Relaxed structures: F-43m AlP(100) on Pm-3m SrTiO3(100)

2 cells of AlP(100) on 2 of SrTiO3(100), with [001] along [011]; the film is strained by +1.0% and +1.0% in the plane and −1.0% along its normal. The learned potential PET-MAD placed the film on the substrate, for up to three pairs of terminations. DFT then relaxed up to 6 Å on each side of the interface, with the rest of the substrate held and the rest of the film rigid, and the same atoms of each slab alone.

The interface (14 Al, 30 O, 14 P, 10 Sr and 10 Ti atoms), relaxed in r2SCAN+rVV10:
78
Lattice="3.902 3.902 0 -3.902 3.902 0 0 0 50.4" pbc="T T F"
O 1.948 1.948 7.06
O 1.948 5.85 7.06
Sr -3.898 3.904 7.269
Sr 0.004 3.904 7.269
O -0.001 1.949 9.006
Ti -1.95 1.952 8.961
Ti 1.952 1.952 8.961
O -1.952 3.9 9.005
O 1.95 3.9 9.005
O -0.001 5.851 9.006
O 1.95 1.949 10.972
Sr -3.9 3.903 11.014
Sr 0.002 3.903 11.014
O 1.95 5.851 10.972
Ti -1.951 1.951 12.907
O 0 1.951 12.907
Ti 1.951 1.951 12.907
O -1.951 3.902 12.907
O 1.951 3.902 12.907
O 0 5.853 12.907
Sr 0 0 14.858
O -1.951 1.951 14.858
O 1.951 1.951 14.858
Sr 0 3.902 14.858
Ti -1.951 1.951 16.809
O 0 1.951 16.809
Ti 1.951 1.951 16.809
O -1.951 3.902 16.809
O 1.951 3.902 16.809
O 0 5.853 16.809
Sr 0 0 18.76
O -1.951 1.951 18.76
O 1.951 1.951 18.76
Sr 0 3.902 18.76
Ti 1.939 1.944 20.714
O 0.004 2.005 20.713
O -2.007 3.902 20.69
O 2.007 3.902 20.695
O 0.004 5.799 20.714
Ti 1.939 5.862 20.714
Sr 0.047 3.901 22.602
Sr 3.837 3.903 22.558
O -1.937 1.959 22.671
O -1.938 5.849 22.671
O -1.548 3.903 24.47
Ti -2.077 2.116 24.65
O 1.706 3.907 24.576
Ti -2.073 5.684 24.65
O 0.036 1.369 24.752
O 0.034 6.438 24.75
Al 3.074 3.904 25.788
P -1.567 1.942 27.087
P -1.566 5.871 27.088
Al 0.386 2.019 28.425
Al 0.386 5.798 28.426
P -3.517 3.909 29.745
P 0.366 3.908 29.837
Al -1.6 3.91 31.15
Al 2.351 3.909 31.139
P -1.571 1.959 32.5
P -1.571 5.861 32.5
Al 0.38 1.959 33.853
Al 0.38 5.861 33.853
P -3.522 3.91 35.205
P 0.38 3.91 35.205
Al -1.571 3.91 36.558
Al 2.331 3.91 36.558
P -1.571 1.959 37.91
P -1.571 5.861 37.91
Al 0.381 1.965 39.249
Al 0.381 5.866 39.273
P -3.524 3.932 40.61
P 0.379 3.9 40.613
Al -1.574 3.921 41.988
Al 2.331 3.918 41.988
Al 0.377 1.968 43.339
P -1.808 1.968 43.38
P -1.34 5.872 43.386

The strained slab of F-43m AlP(100) alone (14 Al and 14 P atoms), relaxed in r2SCAN+rVV10:
28
Lattice="3.902 3.902 0 -3.902 3.902 0 0 0 30.24" pbc="T T F"
P -1.549 2.22 6.924
Al 2.352 3.93 6.924
P -1.549 5.639 6.924
Al 0.402 1.977 8.332
Al 0.401 5.879 8.332
P -3.512 3.928 9.71
P 0.413 3.927 9.71
Al -1.549 3.928 11.054
Al 2.353 3.928 11.07
P -1.55 1.977 12.414
P -1.55 5.879 12.414
Al 0.401 1.977 13.766
Al 0.401 5.879 13.766
P -3.501 3.928 15.119
P 0.401 3.928 15.119
Al -1.55 3.928 16.471
Al 2.352 3.928 16.471
P -1.55 1.977 17.824
P -1.55 5.879 17.824
Al 0.401 1.983 19.163
Al 0.402 5.884 19.187
P 0.4 3.918 20.527
P -3.503 3.95 20.523
Al -1.553 3.939 21.902
Al 2.352 3.937 21.902
P -1.786 1.986 23.293
Al 0.398 1.986 23.253
P -1.319 5.89 23.299

The interface (14 Al, 30 O, 14 P, 10 Sr and 10 Ti atoms), relaxed in r2SCAN+rVV10:
78
Lattice="3.902 3.902 0 -3.902 3.902 0 0 0 50.4" pbc="T T F"
O 0.046 1.98 6.937
O -1.913 3.937 6.931
O 1.989 3.937 6.931
O 0.046 5.881 6.937
Ti 1.89 1.905 7.025
Ti 1.89 5.806 7.025
Sr -0.035 3.886 8.765
Sr 3.867 3.886 8.765
O -1.932 1.957 8.865
O -1.932 5.859 8.865
Ti 1.908 1.948 10.833
O 0.022 1.952 10.816
O -1.923 3.902 10.816
O 1.979 3.902 10.816
Ti 1.908 5.85 10.833
O 0.022 5.854 10.816
Sr 0 0 12.755
O -1.951 1.951 12.755
O 1.951 1.951 12.755
Sr 0 3.902 12.755
Ti -1.951 1.951 14.706
O 0 1.951 14.706
Ti 1.951 1.951 14.706
O -1.951 3.902 14.706
O 1.951 3.902 14.706
O 0 5.853 14.706
Sr 0 0 16.657
O -1.951 1.951 16.657
O 1.951 1.951 16.657
Sr 0 3.902 16.657
Ti -1.951 1.951 18.608
O 0 1.951 18.608
Ti 1.951 1.951 18.608
O -1.951 3.902 18.608
O 1.951 3.902 18.608
O 0 5.853 18.608
O 1.943 1.95 20.533
Sr -0.014 3.901 20.537
Sr 3.888 3.902 20.537
O -1.917 1.954 20.569
O -1.996 3.877 22.522
O 1.97 3.927 22.513
O 0.031 5.819 22.477
Ti 1.907 5.853 22.459
O -0.026 1.981 22.595
Ti 1.914 1.953 22.593
Sr -0.083 3.898 24.374
Sr 3.824 3.912 24.372
O -1.803 5.856 24.367
O 1.927 5.851 24.653
Al 1.711 5.852 26.411
P 1.495 3.729 27.161
P -2.406 4.073 27.16
Al -0.446 3.927 28.553
Al 3.456 3.876 28.552
P -0.46 1.95 29.892
P -0.459 5.853 29.929
Al 1.483 1.951 31.262
Al 1.502 5.853 31.263
P -2.408 3.902 32.618
P 1.494 3.902 32.618
Al -0.457 3.902 33.97
Al 3.445 3.902 33.97
P -0.457 1.951 35.323
P -0.457 5.853 35.323
Al 1.494 1.951 36.675
Al 1.494 5.853 36.675
P -2.408 3.902 38.028
P 1.494 3.902 38.028
Al -0.456 3.908 39.367
Al 3.446 3.906 39.391
P -0.458 1.973 40.727
P -0.458 5.843 40.731
Al 1.491 1.962 42.106
Al 1.494 5.861 42.106
P -2.644 3.911 43.497
Al -0.459 3.91 43.457
P 1.726 3.912 43.503
